Relaxed surfaces of CaZrV2O8 (C2/c)

Miller indices refer to the conventional cell with roughly a = 12.4 Å, b = 14.0 Å, c = 9.3 Å, beta = 131.2°. A slab's termination, or an adsorbate's site, needn't be the most stable one. Unless it was free, the lattice is the bulk crystal's, which may come from another functional.

A (110) slab (8 Ca, 64 O, 16 V and 8 Zr atoms), relaxed in r2SCAN+rVV10:
96
Lattice="9.2947 0 0 4.1136 8.4031 0 0 0 32.4479" pbc="T T F"
O 6.852 2.862 8.016
O 7.696 0.171 8.14
V 6.76 1.393 8.776
O 9.777 3.005 8.801
Ca 3.921 7.077 9.129
O 5.112 0.884 9.169
O 2.62 5.204 9.538
Ca 7.957 4.107 9.649
V 1.096 2.152 10.057
O 2.799 2.183 10.13
O 0.422 0.564 10.162
O 5.503 5.659 10.256
O 7.253 1.893 10.415
O 9.53 5.484 10.886
V 11.232 5.707 10.93
Zr 4.493 1.409 10.967
O 11.879 7.331 11.058
O 9.576 2.792 11.481
O 7.486 8.125 11.462
O 4.831 3.354 11.714
V 5.645 4.888 11.73
Zr 8.305 0.813 11.901
O 7.332 4.591 11.932
O 5.95 0.6 12.328
O 11.558 4.669 12.312
O 0.847 0.261 12.766
V 2.553 0.227 12.876
Zr 9.265 4.404 12.851
O 3.258 1.81 13.007
O 4.812 5.555 13.07
O 7.994 2.337 13.358
O 9.669 6.336 13.55
V 10.291 7.939 13.693
O 11.984 7.981 13.73
Zr 3.562 3.774 13.764
O 6.964 7.625 14.159
O 10.546 3.459 14.265
O 5.46 3.223 14.506
O 8.01 4.604 14.617
V 7.17 3.106 14.663
Ca 4.649 7.232 14.772
O 5.535 0.119 15.107
O 3.245 5.234 15.238
O 0.88 1.001 15.667
V 1.505 2.531 15.726
O 3.198 2.538 15.663
Ca 8.28 6.617 15.765
O 7.425 2.326 16.103
O 5.983 6.077 16.344
Ca 5.128 1.787 16.683
V 11.904 5.872 16.721
O 10.211 5.865 16.785
O 12.529 7.402 16.781
O 10.163 3.169 17.209
O 7.873 8.284 17.341
Ca 8.759 1.171 17.676
O 5.398 3.799 17.831
V 6.238 5.297 17.785
O 7.948 5.18 17.942
O 2.862 4.944 18.183
O 6.444 0.779 18.289
O 1.425 0.422 18.718
Zr 9.846 4.629 18.684
V 3.117 0.464 18.754
O 3.74 2.067 18.898
O 5.414 6.066 19.09
O 8.596 2.848 19.378
O 10.151 6.593 19.441
Zr 4.143 3.999 19.597
V 10.856 8.176 19.572
O 12.561 8.142 19.682
O 1.85 3.734 20.136
O 7.458 7.803 20.12
O 6.077 3.812 20.516
Zr 5.103 7.59 20.547
V 7.764 3.515 20.718
O 8.577 5.049 20.734
O 5.922 0.278 20.986
O 3.832 5.612 20.967
O 1.529 1.072 21.39
V 2.176 2.696 21.518
Zr 8.916 6.994 21.481
O 3.878 2.919 21.562
O 6.155 6.51 22.033
O 7.905 2.744 22.192
O 10.61 6.22 22.318
O 12.987 7.839 22.286
V 12.312 6.251 22.391
Ca 5.452 4.296 22.799
O 10.788 3.2 22.91
Ca 9.487 1.326 23.319
O 8.296 7.519 23.279
O 3.631 5.398 23.647
V 6.648 7.01 23.672
O 5.712 8.232 24.308
O 6.556 5.541 24.432

A (021) slab (12 Ca, 96 O, 24 V and 12 Zr atoms), relaxed in r2SCAN+rVV10:
144
Lattice="9.872 0 0 -0.1154 12.458 0 0 0 29.3868" pbc="T T F"
O 9.289 10.786 7.422
O 7.888 0.904 7.534
O 3.052 3.345 7.532
O 4.301 7.62 7.507
O 4.459 0.784 7.58
O 9.25 4.008 7.605
O 7.859 6.504 7.588
O 2.828 10.116 7.571
V 8.464 11.907 8.308
V 3.81 2.182 8.418
V 3.518 8.752 8.41
V 8.625 5.37 8.485
Ca 3.68 5.479 8.509
Ca 8.474 8.765 8.496
Zr 8.625 2.356 8.741
Zr 3.571 11.697 8.738
O 7.466 10.897 9.239
O 9.573 0.506 9.307
O 2.746 1.165 9.328
O 4.553 9.809 9.318
O 4.838 3.181 9.445
O 9.718 6.315 9.446
O 2.535 7.709 9.443
O 7.6 4.311 9.483
O 0.282 2.923 10.043
O 5.31 5.79 10.056
O 6.986 8.057 10.079
O 0.213 8.933 10.126
O 2.067 11.169 10.062
O 7.168 1.928 10.154
O 2.164 5.135 10.174
O 4.986 12.246 10.161
Zr 6.109 3.884 10.949
Zr 1.183 7.032 10.893
Ca 1.216 0.798 11.03
V 6.144 0.823 11.042
V 1.215 3.971 11.016
V 6.117 6.978 11.002
V 1.133 10.084 11.01
Ca 6.099 10.149 11.001
O 5.332 2.018 11.936
O 2.138 2.93 11.908
O 7.131 5.901 11.905
O 5.061 7.969 11.928
O 0.187 11.099 11.903
O 0.247 5.056 11.961
O 2.069 8.986 11.978
O 6.87 12.246 12.015
O 7.644 3.504 12.43
O 4.706 4.509 12.402
O 2.632 6.615 12.448
O 9.562 7.439 12.407
O 2.848 0.215 12.613
O 9.458 1.317 12.61
O 7.664 9.557 12.635
O 4.393 10.435 12.604
V 3.651 5.5 13.325
Zr 8.591 5.436 13.427
V 8.66 8.504 13.441
Zr 3.634 8.553 13.419
Ca 3.677 2.316 13.523
V 8.51 2.379 13.454
Ca 8.522 11.667 13.539
V 3.586 11.615 13.56
O 9.465 3.55 14.238
O 4.47 6.676 14.249
O 7.737 7.298 14.233
O 2.823 4.449 14.302
O 4.704 0.163 14.526
O 7.617 1.375 14.535
O 9.593 9.505 14.485
O 2.589 10.522 14.461
O 7.133 4.809 14.852
O 0.174 6.02 14.86
O 2.173 8.119 14.925
O 5.041 9.137 14.902
O 2.055 1.735 15.085
O 5.285 2.633 15.149
O 0.293 11.965 15.138
O 6.897 11.344 15.154
V 1.177 7.027 15.827
Ca 6.113 6.974 15.848
V 6.24 3.805 15.932
Ca 1.201 3.867 15.864
V 5.975 10.137 15.946
Zr 6.159 0.748 15.959
Zr 1.129 10.088 15.968
V 1.227 0.683 16.062
O 5.292 4.866 16.776
O 2.03 5.968 16.773
O 0.37 8.206 16.783
O 6.971 9.085 16.751
O 2.13 12.027 16.939
O 0.172 1.674 16.985
O 7.107 2.679 16.957
O 5.073 11.202 16.979
O 4.631 1.128 17.426
O 7.765 6.396 17.372
O 2.694 9.655 17.409
O 7.619 0.283 17.482
O 2.74 3.253 17.478
O 9.419 4.165 17.451
O 4.576 7.542 17.484
O 9.574 10.672 17.459
V 8.606 5.36 18.345
V 3.663 2.212 18.371
Zr 8.641 2.299 18.437
Ca 3.662 5.385 18.357
Ca 8.536 8.492 18.386
V 3.63 8.557 18.376
V 8.518 11.663 18.384
Zr 3.58 11.609 18.493
O 2.714 1.048 19.213
O 7.583 4.256 19.233
O 9.649 6.395 19.226
O 9.441 0.393 19.331
O 4.596 3.261 19.344
O 2.696 7.472 19.325
O 4.55 9.708 19.261
O 7.649 10.584 19.308
O 7.15 1.872 19.904
O 0.04 3.002 19.942
O 2.227 10.932 19.943
O 4.917 12.326 19.94
O 2.132 5.018 20.059
O 5.177 5.677 20.08
O 7.168 7.744 20.147
O 0.21 8.832 20.069
Zr 6.125 3.827 20.646
Zr 1.192 6.944 20.648
Ca 1.198 0.705 20.878
V 6.125 0.814 20.902
Ca 6.16 9.876 20.891
V 1.068 4.002 20.969
V 1.245 9.889 20.977
V 6.171 6.734 21.079
O 5.5 2.175 21.782
O 0.419 5.399 21.807
O 1.934 8.525 21.816
O 6.776 12.137 21.798
O 1.826 2.839 21.855
O 6.862 5.28 21.853
O 0.461 11.021 21.88
O 5.345 7.855 21.964
